Relaxed structures from a DFT study of the asymmetric 52.2° grain boundary (3 -4 0)/(2 -11 10) (Σ75) in L12 Al3Sc

They can include metastable forms and reference structures, such as a clean host or a free molecule. Learned potentials proposed many of the starting structures, and made any amorphous part.

A form of the boundary (360 Al and 120 Sc atoms), relaxed in r2SCAN:
480
Lattice="12.2598 0 -0.0031 -4.0866 20.433 0.0082 2.6944 8.4413 33.5668" pbc="T T T"
Sc 0 0 0
Sc 8.18 0.005 0.003
Al 2.041 10.213 0.006
Al 2.052 7.341 0.405
Al 6.144 7.35 0.37
Al 10.231 7.351 0.381
Al -0.004 17.575 0.426
Al 4.069 17.577 0.422
Al 8.155 17.576 0.421
Al 2.059 4.491 0.809
Al 6.14 4.496 0.798
Al 10.23 4.493 0.809
Sc 4.071 14.713 0.836
Sc 8.162 14.72 0.844
Sc -0.014 14.717 0.854
Al 2.044 1.631 1.225
Al 6.132 1.629 1.228
Al 10.217 1.637 1.23
Al 4.084 11.847 1.235
Al 8.176 11.857 1.225
Al 0.007 11.851 1.258
Sc 0.017 8.983 1.644
Sc 4.093 8.978 1.621
Sc 8.193 8.991 1.605
Al 2.035 19.212 1.649
Al -2.058 19.205 1.656
Al 6.105 19.225 1.658
Al 0.021 6.123 2.023
Al 4.1 6.116 2.029
Al 8.194 6.123 2
Al 2.023 16.342 2.079
Al 6.101 16.344 2.075
Al -2.059 16.353 2.07
Sc 4.106 3.263 2.449
Sc 8.17 3.274 2.448
Sc 0.012 3.279 2.455
Al -2.036 13.509 2.5
Al 2.03 13.474 2.487
Al 6.121 13.482 2.452
Al 2.049 10.606 2.884
Al 6.14 10.616 2.858
Al 10.254 10.637 2.856
Al -0.008 20.839 2.863
Al 4.067 20.857 2.921
Al 8.151 20.856 2.897
Al 6.158 7.728 3.189
Al 10.246 7.764 3.236
Al 2.067 7.749 3.277
Sc -0.002 17.982 3.314
Sc 4.045 17.977 3.289
Sc 8.117 17.988 3.277
Al 2.087 4.894 3.694
Al 6.145 4.917 3.661
Al 10.233 4.895 3.696
Al -0.011 15.107 3.743
Al 4.054 15.101 3.695
Al 8.145 15.131 3.719
Al 2.033 2.047 4.095
Al 10.205 2.049 4.099
Al 6.126 2.061 4.126
Sc 4.075 12.234 4.083
Sc 8.198 12.27 4.072
Sc 0.038 12.248 4.159
Al 4.105 9.364 4.462
Al 8.25 9.42 4.451
Al -2.089 19.601 4.53
Al 0.039 9.383 4.563
Al 2.04 19.63 4.56
Al 6.042 19.668 4.553
Sc 8.217 6.563 4.836
Sc 0.034 6.528 4.865
Sc 4.124 6.553 4.9
Al -2.09 16.717 4.898
Al 6.026 16.773 4.949
Al 2.02 16.723 4.97
Al 0.043 3.725 5.325
Al 8.197 3.771 5.3
Al 6.092 13.895 5.295
Al 4.148 3.736 5.378
Al 2.035 13.838 5.363
Al -2.016 13.912 5.425
Al 10.272 11.032 5.702
Al 6.123 11.085 5.7
Sc -0.003 21.235 5.675
Al 2.103 10.898 5.817
Al 6.275 8.204 5.867
Sc 8.128 21.275 5.862
Sc 3.984 21.392 5.935
Al 10.224 8.187 6.078
Al 8.047 18.431 6.078
Al 0.006 18.324 6.205
Al 3.976 18.385 6.185
Al 2.076 8.103 6.277
Sc 4 15.387 6.546
Al 6.254 5.301 6.62
Sc 7.975 15.654 6.62
Al 10.313 2.69 6.732
Al 2.144 5.303 6.673
Al 10.112 5.426 6.702
Sc 0.049 15.516 6.665
Al 2.117 2.558 6.841
Al 8.222 12.817 6.837
Al 4.052 12.497 7.012
Al 0.291 12.665 7.208
Al 5.789 2.532 7.294
Sc 4.379 9.446 7.272
Sc 8.134 9.957 7.291
Al -2.066 19.914 7.295
Al 5.901 19.973 7.41
Sc -0.062 9.765 7.534
Al -2.136 17.217 7.545
Al 1.938 19.839 7.459
Al 0.001 6.937 7.58
Al 8.173 3.389 7.995
Al 4.155 6.555 8.033
Al 2.173 17.069 7.98
Al 6.104 13.935 8.115
Al 5.486 17.281 8.089
Sc 12.299 4.168 8.305
Al 10.372 11.799 8.286
Al 10.067 14.458 8.332
Al 6.802 7.457 8.354
Al -0.142 21.395 8.453
Al 9.675 8.148 8.704
Al 2.501 10.737 8.739
Sc 7.937 18.688 8.826
Al 1.707 14.326 8.917
Al -3.173 21.851 8.853
Al 5.524 11.322 9.001
Al 3.545 21.322 8.953
Sc -0.157 18.434 9.17
Sc 3.288 3.762 9.256
Al 6.075 4.761 9.335
Sc 6.224 22.19 9.311
Al 8.028 12.145 9.361
Al 4.172 15.135 9.502
Sc 8.842 5.608 9.659
Sc 1.955 7.697 9.697
Al 6.981 15.905 9.727
Al 11.498 6.62 9.956
Al 4.672 8.644 9.99
Al 9.544 16.749 10.03
Al 2.669 18.854 10.034
Al 5.461 19.633 10.175
Sc 7.404 9.49 10.32
Al 10.124 10.344 10.347
Sc 0.502 11.617 10.369
Al 3.355 12.573 10.537
Al 1.403 22.561 10.47
Al -1.242 21.577 10.721
Al 8.194 3.087 10.776
Al 8.004 20.581 10.797
Al 8.887 14.247 10.903
Sc -0.61 15.201 10.932
Al 10.87 4.052 10.959
Al 1.358 5.051 10.989
Al 4.007 6.01 11.009
Sc 6.109 13.402 10.951
Al 2.053 16.313 10.977
Al 6.753 6.908 11.235
Sc 4.811 17.189 11.367
Al 9.477 7.831 11.471
Al -0.046 8.883 11.477
Al 2.617 9.877 11.601
Al 7.524 18.043 11.558
Al 0.712 19.963 11.635
Sc -2.078 19.041 11.742
Al 5.36 10.797 11.846
Sc 3.438 20.974 11.868
Al 8.121 11.686 12.081
Al 10.855 12.687 12.147
Al 6.109 21.951 12.122
Sc 8.872 22.883 12.099
Al 3.395 3.432 12.201
Al 1.336 13.657 12.219
Sc 6.099 4.354 12.309
Al 4.054 14.645 12.407
Al 8.829 5.274 12.534
Al 6.826 15.543 12.612
Sc 11.551 6.278 12.728
Al 2.005 7.231 12.712
Al 0.041 17.45 12.694
Al 9.596 16.455 12.768
Sc 4.711 8.186 12.853
Al 2.734 18.401 12.949
Al 7.431 9.107 13.114
Al 5.47 19.352 13.124
Sc 10.174 10.064 13.211
Al 0.635 11.061 13.303
Al 8.19 20.308 13.411
Al -1.363 21.244 13.447
Al 1.326 22.19 13.433
Sc 3.357 12.029 13.461
Al 6.095 12.945 13.691
Al 4.045 23.158 13.654
Al 10.89 3.667 13.793
Sc 8.84 13.884 13.807
Al 1.359 4.637 13.869
Al -0.677 14.855 13.889
Al 4.053 5.597 13.967
Sc 2.028 15.832 14.016
Al 6.77 6.531 14.135
Al 4.759 16.776 14.216
Al 9.499 7.483 14.328
Al 12.235 8.459 14.417
Sc 7.503 17.699 14.389
Al 2.669 9.409 14.505
Al 10.235 18.646 14.528
Sc 0.684 19.608 14.593
Al 5.402 10.351 14.7
Al 3.389 20.574 14.741
Al 8.148 11.294 14.89
Sc 6.105 21.531 14.949
Al 10.877 12.265 14.993
Al 8.845 22.497 15.037
Al 1.322 13.228 15.097
Sc -0.689 23.444 15.114
Al 6.106 3.957 15.247
Al 4.055 14.187 15.27
Sc 8.83 4.899 15.416
Al 6.802 15.12 15.451
Al 11.554 5.858 15.561
Sc 2.013 6.812 15.64
Al 9.538 16.065 15.593
Al -0.003 17.033 15.689
Al 4.732 7.763 15.756
Al 2.72 17.993 15.827
Sc 7.456 8.703 15.956
Al 5.44 18.938 15.999
Al 10.184 9.669 16.088
Sc 0.642 10.633 16.194
Al 8.167 19.89 16.18
Al 3.366 11.592 16.321
Al -1.363 20.852 16.271
Al 1.357 21.811 16.357
Sc 6.099 12.529 16.5
Al 4.071 22.764 16.536
Al 8.84 13.474 16.663
Al 6.794 23.707 16.687
Al 13.603 4.227 16.779
Sc 11.559 14.443 16.779
Al 4.065 5.179 16.878
Al 2.019 15.412 16.901
Al 6.789 6.122 17.028
Sc 4.76 16.357 17.065
Al 9.502 7.075 17.208
Al 7.493 17.294 17.244
Al 12.222 8.035 17.294
Al 2.692 8.996 17.385
Sc 10.217 18.253 17.371
Al 0.676 19.217 17.476
Al 5.419 9.949 17.565
Sc 3.403 20.183 17.609
Al 8.14 10.893 17.738
Al 6.128 21.123 17.808
Al 10.862 11.853 17.875
Sc 8.846 22.074 17.925
Al 1.322 12.821 17.971
Al -0.695 23.028 18.003
Al 4.057 13.766 18.113
Sc 2.029 23.987 18.149
Al 6.805 14.699 18.295
Al 4.753 24.929 18.318
Sc 11.548 5.442 18.45
Al 2.015 6.389 18.528
Al 9.537 15.658 18.468
Sc 4.754 7.355 18.616
Al -0.017 16.621 18.572
Al 2.712 17.592 18.674
Al 7.47 8.312 18.823
Al 5.457 18.536 18.865
Sc 10.175 9.278 18.972
Al 0.624 10.24 19.036
Al 8.191 19.477 19.059
Al -1.376 20.427 19.147
Sc 3.356 11.187 19.175
Al 1.36 21.403 19.237
Al 6.1 12.11 19.349
Al 4.089 22.355 19.429
Sc 8.831 13.054 19.549
Al 6.806 23.289 19.597
Al 11.536 14.031 19.675
Al 9.5 24.249 19.696
Sc 2.019 15.002 19.758
Al -0.031 25.22 19.771
Al 6.814 5.728 19.91
Al 4.764 15.941 19.874
Al 9.534 6.696 20.131
Al 12.222 7.642 20.118
Sc 7.503 16.857 20.103
Al 2.669 8.578 20.153
Al 10.224 17.825 20.262
Al 5.389 9.534 20.441
Sc 0.685 18.822 20.353
Al 3.428 19.779 20.45
Al 8.125 10.485 20.616
Sc 6.148 20.7 20.711
Al 1.263 12.431 20.796
Sc -0.692 22.608 20.836
Al 10.818 11.436 20.871
Al 8.854 21.655 20.852
Al 4.033 13.343 20.952
Al 2.031 23.612 21.031
Al 6.806 14.241 21.157
Al 9.523 15.229 21.345
Sc 4.76 24.532 21.255
Al 4.75 6.935 21.443
Al 0.004 16.199 21.418
Al 7.464 25.454 21.363
Sc 1.987 6.003 21.466
Al 2.738 17.2 21.484
Sc 7.421 7.912 21.697
Al 5.499 18.089 21.718
Sc 12.937 9.845 21.823
Al 10.147 8.923 21.929
Al 3.336 10.843 22.006
Al 8.243 19.009 21.964
Al 10.906 20.003 22.088
Al 1.382 21.056 22.094
Sc 6.048 11.697 22.197
Al 4.106 21.978 22.329
Al 8.807 12.574 22.588
Sc 11.469 13.685 22.633
Sc 4.75 15.484 22.613
Al 6.853 22.876 22.555
Al 9.501 23.835 22.575
Al -0.011 24.834 22.606
Al 1.972 14.639 22.661
Al 12.101 7.309 22.844
Al 2.856 8.305 22.768
Al 2.665 25.799 22.788
Al 7.504 16.313 23.028
Al 9.457 6.325 23.094
Sc 10.357 17.269 23.195
Al 0.735 18.542 23.217
Sc 3.455 19.396 23.244
Al 5.399 9.253 23.39
Al 8.19 10.032 23.531
Al 1.315 12.137 23.534
Al 6.187 20.242 23.575
Al -0.639 22.266 23.609
Al 3.878 12.981 23.837
Sc 8.905 21.189 23.867
Sc 2.017 23.278 23.905
Al 6.687 13.751 24.062
Al 2.831 16.741 24.203
Al 4.785 24.125 24.23
Sc 4.635 6.696 24.253
Sc 7.572 25.124 24.308
Sc 11.016 10.452 24.394
Al 7.314 7.564 24.612
Al 9.152 14.56 24.647
Al 5.335 17.564 24.564
Al 14.032 7.035 24.712
Sc 2.922 10.198 24.738
Al 8.359 18.15 24.825
Al 1.185 20.739 24.861
Al 11.001 7.492 25.112
Al 0.793 14.429 25.232
Al 4.057 21.429 25.21
Al 0.487 17.087 25.279
Sc -1.439 24.718 25.26
Al 4.755 14.951 25.449
Al 5.373 11.605 25.475
Al 6.704 22.332 25.532
Al 8.686 11.817 25.584
Al 2.686 25.497 25.57
Al 12.995 11.669 26.02
Sc 10.921 19.121 26.03
Al 10.858 21.949 25.984
Al 8.921 9.047 26.105
Al 4.958 8.913 26.155
Al 12.925 8.972 26.269
Sc 2.725 18.929 26.274
Sc 6.48 19.44 26.292
Al 5.07 26.354 26.271
Al 10.568 16.221 26.357
Al 6.808 16.39 26.552
Al 2.638 16.069 26.727
Al 8.743 26.328 26.723
Al 0.546 26.196 26.832
Sc 2.885 13.232 26.944
Sc 10.81 13.37 26.899
Al 0.747 23.46 26.863
Al 4.605 23.586 26.945
Al 8.715 23.583 26.891
Sc 6.859 13.499 27.019
Al 8.783 20.783 27.287
Al 6.883 10.501 27.379
Al 10.854 10.562 27.359
Al 2.812 10.455 27.487
Al 0.636 20.699 27.487
Sc 6.875 7.494 27.629
Sc 2.731 7.611 27.703
Al 8.756 17.988 27.748
Al 4.584 20.682 27.698
Sc 10.862 7.651 27.89
Al 4.736 17.802 27.864
Al 0.587 17.854 27.863
Al 12.876 14.974 28.14
Al 8.824 15.048 28.201
Al 6.711 25.15 28.186
Al 10.816 25.161 28.239
Al 4.767 14.991 28.269
Al 2.662 25.116 28.265
Al 4.834 12.113 28.616
Al 8.839 12.164 28.594
Al 12.95 12.17 28.666
Sc 2.642 22.323 28.729
Sc 6.735 22.333 28.664
Sc 10.826 22.358 28.699
Al 4.817 9.218 29.011
Al 8.819 9.256 29.004
Al 12.948 9.285 29.035
Al 10.821 19.503 29.002
Al 2.609 19.466 29.113
Al 6.755 19.522 29.103
Sc 10.822 16.638 29.406
Al 4.733 26.825 29.438
Sc 2.661 16.616 29.493
Sc 6.784 16.652 29.481
Al 0.654 26.837 29.466
Al 8.827 26.839 29.469
Al 2.714 13.755 29.846
Al 10.871 13.779 29.821
Al 6.806 13.785 29.869
Al 0.626 23.991 29.869
Al 4.714 23.969 29.903
Al 8.772 23.992 29.871
Sc 2.742 10.898 30.287
Sc 6.814 10.909 30.276
Sc 10.861 10.904 30.25
Al 0.613 21.122 30.328
Al 8.793 21.137 30.288
Al 4.701 21.158 30.376
Al 6.792 8.029 30.644
Al 2.708 8.03 30.667
Al 10.868 8.047 30.702
Al 0.605 18.249 30.709
Al 4.719 18.27 30.707
Al 8.81 18.28 30.681
Al 4.738 15.404 31.113
Al 8.829 15.412 31.077
Al 12.895 15.377 31.065
Sc 2.689 25.612 31.117
Sc 6.753 25.623 31.116
Sc 10.847 25.607 31.109
Al 4.758 12.542 31.489
Al 8.837 12.544 31.486
Al 12.918 12.533 31.494
Al 6.759 22.77 31.536
Al 10.838 22.764 31.542
Al 2.665 22.763 31.565
Al 4.754 9.662 31.906
Al 8.825 9.674 31.915
Al 12.917 9.681 31.909
Sc 6.766 19.908 31.943
Sc 10.842 19.903 31.921
Sc 2.666 19.895 31.96
Al 2.683 17.029 32.339
Al 6.776 17.039 32.329
Al 10.852 17.035 32.307
Al 0.642 27.249 32.334
Al 4.727 27.257 32.337
Al 8.816 27.255 32.339
Sc 2.697 14.166 32.72
Sc 6.788 14.173 32.729
Sc 10.873 14.169 32.71
Al 0.629 24.393 32.756
Al 4.719 24.39 32.766
Al 8.8 24.396 32.756
Al 2.704 11.31 33.144
Al 6.79 11.309 33.143
Al 10.863 11.311 33.138
Al 0.629 21.535 33.183
Al 4.715 21.536 33.194
Al 8.807 21.545 33.16
Sc 6.765 8.448 33.553
Al 0.651 18.658 33.567
Al 8.818 18.673 33.559
